Relaxed structures: amorphous Al77Zr23 oxide

A learned potential made each cell by melting and quenching, and DFT then relaxed it at 0 K.

A cell of the glass, with its volume free (Al30O63Zr9), relaxed in r2SCAN+rVV10:
102
Lattice="10.3423 0 0 0 10.3423 0 0 0 10.3423" pbc="T T T"
O 6.488 2.819 0.084
O 2.883 0.995 0.257
O 6.755 8.206 0.443
Al 9.224 0.084 0.493
O 0.276 1.176 0.457
Al 5.492 4.383 0.523
O 5.018 6.175 0.471
O 5.442 0.38 0.589
O 8.789 6.578 0.805
Al 8.186 4.949 0.905
O 2.6 5.397 0.92
Al 6.845 1.393 1.018
O 9.41 3.753 1.108
Zr 3.284 7.337 1.181
Al 3.946 10.132 1.338
O 4.251 3.369 1.371
O 1.95 9.511 1.395
Al 1.672 1.055 1.645
O 9.315 9.07 1.623
Al 8.035 7.893 1.724
O 8.396 1.124 1.812
O 1.548 2.818 1.838
O 6.745 4.827 1.949
Al 2.681 4.156 2.142
Al 0.111 3.586 2.499
O 4.362 8.806 2.506
O 6.316 1.938 2.704
O 3.533 1.07 2.763
O 1.965 7.281 2.777
Zr 0.602 8.831 2.915
Al 4.694 2.533 2.982
O 1.112 4.845 3.109
O 0.963 0.501 3.205
O 7.071 7.57 3.182
Al 6.5 5.853 3.335
O 9.664 7.188 3.342
Al 7.983 1.611 3.476
O 9.617 2.714 3.738
O 3.691 3.996 3.655
O 4.914 6.392 3.87
Al 0.97 6.363 4.049
O 9.003 0.205 4.301
Zr 5.323 8.58 4.289
Al 3.227 0.875 4.537
O 7.7 5.321 4.492
Al 0.113 1.262 4.57
Al 8.665 6.785 4.743
Al 3.812 5.381 4.767
O 4.673 1.973 4.883
O 0.962 8.289 4.878
O 6.551 10.112 4.92
O 7.471 2.476 5.012
O 1.795 1.586 5.259
O 2.265 5.952 5.315
O 3.83 9.808 5.327
O 10.054 5.766 5.355
Zr 9.003 3.908 5.671
Al 8.338 9.694 5.721
Al 6.547 1.283 5.913
O 7.861 7.946 5.867
O 9.905 1.99 6.148
O 4.618 4.733 6.211
O 5.067 7.905 6.173
Al 4.467 2.992 6.284
Al 0.895 8.562 6.584
O 9.948 9.742 6.706
Al 1.349 2.395 6.81
Al 1.231 5.652 6.771
O 0.604 4.012 6.884
O 7.802 0.538 6.962
O 7.871 4.46 7.137
Al 4.117 9.327 7.121
O 3.054 2.766 7.231
O 5.754 2.244 7.251
Al 6.562 7.764 7.276
O 0.359 7.087 7.442
O 2.389 8.807 7.503
Al 9.466 0.948 7.578
Al 4.348 5.388 7.875
O 2.63 5.664 8.031
O 5.772 9.213 8.114
O 0.851 1.392 8.246
O 5.588 6.538 8.2
O 3.658 0.407 8.263
Zr 7.063 3.321 8.511
O 7.872 7.427 8.572
O 8.875 2.386 8.678
O 4.851 4.052 8.989
Zr 3.689 2.224 9.17
Zr 9.784 7.247 9.287
Zr 2.039 9.601 9.439
O 0.128 5.19 9.458
O 10.238 9.26 9.495
O 2.119 3.493 9.551
Zr 0.203 2.968 9.735
Al 1.877 5.473 9.652
Al 6.461 6.735 9.745
O 7.175 5.047 9.794
Al 6.268 9.612 9.777
O 7.711 0.29 9.929
O 1.695 7.359 10.002
O 3.842 8.86 10.251

A cell of the glass, with its volume free (Al30O63Zr9), relaxed in r2SCAN+rVV10:
102
Lattice="10.4087 0 0 0 10.4087 0 0 0 10.4087" pbc="T T T"
Al 8.914 8.081 0.003
O 5.402 2.277 0.341
O 1.215 0.165 0.465
O 4.982 7.366 0.502
O 0.185 8.062 0.564
Al 10.027 3.68 0.7
Al 5.315 0.6 0.859
Al 2.433 4.689 1.035
O 9.954 2.002 1.178
Al 5.774 3.806 1.195
O 7.398 4.563 1.286
O 4.133 4.496 1.506
O 1.738 6.264 1.511
O 8.097 7.903 1.574
Al 0.774 9.25 1.653
O 4.064 10.052 1.784
Al 4.509 8.319 1.91
O 9.964 4.759 2.069
O 6.568 0.79 2.369
Zr 8.346 5.981 2.423
O 9.814 10.037 2.431
Al 10.336 1.259 2.684
O 1.944 4.023 2.687
Zr 7.772 9.558 2.659
O 5.981 8.642 2.874
O 1.932 8.906 2.886
O 5.79 3.339 2.968
Al 0.855 5.635 2.985
Al 3.02 0.201 3.192
O 4.007 7.248 3.23
O 1.574 1.274 3.332
O 6.558 6.037 3.395
O 4.155 1.618 3.593
Zr 3.707 3.676 3.589
O 9.925 6.863 3.597
Al 5.937 1.589 3.855
Al 5.614 7.329 3.977
O 9.678 1.956 4.113
O 8.232 4.622 4.223
Al 2.648 7.802 4.197
Al 6.506 4.375 4.254
O 1.892 6.074 4.378
O 8.288 8.979 4.486
O 3.415 9.644 4.6
Al 1.041 2.345 4.743
O 4.873 4.923 4.876
Al 9.024 3.331 5.004
O 6.741 2.644 5.092
O 0.286 3.98 5.066
Al 9.624 7.821 5.142
O 2.646 3.096 5.278
O 6.338 0.231 5.367
O 5.753 7.938 5.594
Al 1.167 5.249 5.898
O 3.115 7.606 5.961
O 0.256 9.144 6.007
Al 7.315 8.948 6.092
Zr 4.522 9.665 6.211
O 1.097 1.383 6.265
O 0.214 6.685 6.279
O 8.303 7.451 6.344
Al 7.302 1.477 6.469
O 8.719 2.625 6.588
Zr 4.386 5.728 6.731
Al 2.653 2.11 6.773
O 4.145 1.205 6.901
O 8.422 10.367 7.034
O 2.479 5.27 7.119
Al 10.314 0.323 7.164
Zr 1.564 8.153 7.248
O 4.945 4.028 7.493
O 6.163 9.292 7.686
O 0.234 4.426 7.798
O 3.382 9.192 7.844
Zr 9.167 6.476 7.939
O 7.995 4.886 8.018
O 6.648 1.504 8.15
Al 9.32 3.264 8.135
O 1.044 9.886 8.325
O 2.717 2.844 8.367
O 4.894 6.808 8.398
O 10.043 1.595 8.561
Zr 4.895 2.362 8.654
Al 1.819 4.385 8.677
O 0.809 6.969 8.738
O 8.291 8.223 8.769
Al 7.562 9.974 8.792
Zr 4.843 8.743 9.258
Al 2.351 10.089 9.562
O 3.986 0.44 9.686
O 8.835 3.492 9.842
O 2.905 5.531 9.787
O 5.834 4.637 9.893
Al 7.662 4.838 9.853
Al 4.643 5.912 9.94
O 8.78 6.224 10.143
Al 10.084 0.877 10.175
O 2.772 8.435 10.152
O 8.794 10.11 10.188
O 6.267 9.838 10.272
O 1.198 3.927 10.371
Al 1.586 7.109 10.35

A cell of the glass, with its volume free (Al30O63Zr9), relaxed in r2SCAN+rVV10:
102
Lattice="10.5313 0 0 0 10.5313 0 0 0 10.5313" pbc="T T T"
Zr 1.922 8.39 0.071
O 6.353 9.5 0.214
O 10.153 2.08 0.35
Zr 3.397 1.531 0.459
O 7.406 6.078 0.51
Al 8.134 9.639 0.481
O 1.878 10.509 0.475
O 5.43 1.417 0.555
Al 5.385 8.121 0.567
O 10.494 7.37 0.729
Al 0.498 3.654 0.765
Al 7.969 4.471 0.788
O 3.874 8.977 0.922
O 9.861 9.909 1.014
Al 0.462 0.782 1.23
O 1.802 4.874 1.329
O 1.63 2.315 1.455
O 9.57 4.446 1.529
O 6.938 3.494 1.727
O 2.214 7.493 2.035
O 8.113 8.428 1.967
Al 9.869 8.413 2.021
O 5.511 7.507 2.258
O 3.861 2.15 2.351
Zr 5.956 2.046 2.464
Al 1.809 5.92 2.804
Zr 3.74 8.52 2.901
O 0.224 0.711 3.026
Al 7.126 7.406 3.028
O 7.598 0.831 3.23
O 5.015 10.445 3.228
Al 9.469 4.751 3.324
Zr 2.24 2.856 3.428
O 0.156 6.035 3.504
O 0.229 3.307 3.595
O 7.822 5.879 3.578
O 10.448 8.651 3.664
O 2.824 4.739 3.798
O 2.513 9.882 3.919
Zr 9.302 1.817 4.103
Al 6.56 10.207 4.103
O 5.671 3.072 4.16
O 8.412 3.579 4.226
Al 0.792 10.085 4.297
O 6.924 8.533 4.463
O 2.252 7.069 4.561
Al 3.996 0.207 4.803
Al 0.387 7.292 4.801
Zr 6.588 4.588 4.893
O 4.383 8.641 4.943
O 2.877 1.689 4.994
O 5.43 6.234 5.268
O 5.711 0.408 5.543
O 0.327 0.962 5.49
O 8.333 1.097 5.822
Al 2.809 8.388 5.768
Zr 3.156 5.34 5.863
Al 5.815 7.874 5.869
O 1.058 8.854 5.877
O 9.945 6.801 6.117
O 4.605 3.993 6.322
O 1.427 4.468 6.308
O 3.185 10.27 6.482
Al 1.979 1.141 6.583
O 7.838 4.71 6.614
Al 6.821 1.029 6.727
Al 8.567 6.298 6.93
Al 9.747 0.815 6.992
O 3.025 7.084 6.973
O 7.313 7.584 6.978
O 9.273 9.615 7.24
O 5.018 8.503 7.412
Al 0.421 9.112 7.537
O 6.442 2.447 7.634
O 2.521 2.388 7.71
O 0.842 0.304 7.766
Al 1.632 3.906 7.936
O 9.207 2.169 7.992
Al 7.817 8.975 7.97
Al 4.129 9.931 7.955
Al 7.571 3.737 8.089
O 6.792 10.394 8.062
Zr 4.538 3.284 8.187
O 3.153 4.868 8.27
Al 3.874 7.358 8.548
O 6.109 4.709 8.684
O 8.638 6.158 8.717
O 4.533 0.847 8.894
O 0.513 8.027 8.889
O 3.064 8.951 8.934
Al 6.819 6.14 9.424
O 0.988 4.184 9.571
O 5.392 7.172 9.601
O 8.398 8.547 9.585
Al 8.928 2.033 9.71
Al 9.639 7.287 9.712
Al 6.168 0.471 9.768
O 8.175 3.615 9.764
O 2.889 6.667 9.981
O 7.897 0.756 10.244
O 3.61 3.386 10.186
Al 2.595 4.928 10.178
